Relaxed crystal structures

Ca2Bi2O5 (P-1), relaxed in r2SCAN+rVV10:
{"group": "P-1", "cell": {"a": 10.049, "b": 10.022, "c": 10.456, "alpha": 107.31, "beta": 117.03, "gamma": 92.75}, "sites": [["Ca", "2i", 0.0266, 0.4385, 0.3378], ["Ca", "2i", 0.0695, 0.6729, 0.161], ["Ca", "2i", 0.155, 0.9081, 0.9785], ["Ca", "2i", 0.2996, 0.286, 0.1858], ["Ca", "2i", 0.3952, 0.6537, 0.4853], ["Ca", "2i", 0.3978, 0.8454, 0.8538], ["Bi", "2i", 0.0695, 0.8126, 0.5306], ["Bi", "2i", 0.1889, 0.0751, 0.3342], ["Bi", "2i", 0.2508, 0.1671, 0.8209], ["Bi", "2i", 0.2945, 0.5605, 0.0121], ["Bi", "2i", 0.3506, 0.4237, 0.6516], ["Bi", "2i", 0.4814, 0.9278, 0.3087], ["O", "2i", 0.0222, 0.0709, 0.7249], ["O", "2i", 0.0732, 0.5928, 0.9245], ["O", "2i", 0.1032, 0.1208, 0.137], ["O", "2i", 0.1198, 0.4226, 0.5814], ["O", "2i", 0.1343, 0.771, 0.7362], ["O", "2i", 0.1513, 0.6701, 0.4068], ["O", "2i", 0.1955, 0.3422, 0.9675], ["O", "2i", 0.2267, 0.8826, 0.224], ["O", "2i", 0.2993, 0.9595, 0.6728], ["O", "2i", 0.3246, 0.4039, 0.4349], ["O", "2i", 0.3327, 0.0859, 0.9951], ["O", "2i", 0.3292, 0.6051, 0.2324], ["O", "2i", 0.4015, 0.8283, 0.0743], ["O", "2i", 0.4288, 0.1327, 0.342], ["O", "2i", 0.4408, 0.6387, 0.727]]}

Ca4Bi6O13 (Amm2), relaxed in r2SCAN+rVV10:
{"group": "Amm2", "cell": {"a": 7.198, "b": 17.296, "c": 5.905}, "sites": [["Ca", "8f", 0.2468, 0.215, 0], ["Bi", "4c", 0.2732, 0, 0.0763], ["Bi", "4d", 0, 0.1101, 0.5518], ["Bi", "4e", 0.5, 0.1122, 0.5587], ["O", "2a", 0, 0, 0.173], ["O", "4d", 0, 0.2172, 0.7151], ["O", "4e", 0.5, 0.2204, 0.7057], ["O", "8f", 0.2433, 0.152, 0.3544], ["O", "8f", 0.2666, 0.0894, 0.8413]]}

Bi2O3 (P31c), relaxed in r2SCAN+rVV10:
{"group": "P31c", "cell": {"a": 7.713, "c": 6.014}, "sites": [["Bi", "2b", "1/3", "2/3", 0], ["Bi", "6c", 0.15, 0.3462, 0.4929], ["O", "6c", 0.0774, 0.499, 0.7945], ["O", "6c", 0.1182, 0.8674, 0.1109]]}

CaBi2O5 (Pbca), relaxed in r2SCAN+rVV10:
{"group": "Pbca", "cell": {"a": 5.622, "b": 16.408, "c": 10.488}, "sites": [["Ca", "8c", 0.0049, 0.0912, 0.1457], ["Bi", "8c", 0.0275, 0.7596, 0.145], ["Bi", "8c", 0.0546, 0.5621, 0.8767], ["O", "8c", 0.0901, 0.172, 0.6909], ["O", "8c", 0.2216, 0.0058, 0.7297], ["O", "8c", 0.1534, 0.0556, 0.4571], ["O", "8c", 0.253, 0.6845, 0.2685], ["O", "8c", 0.3242, 0.6256, 0.9586]]}
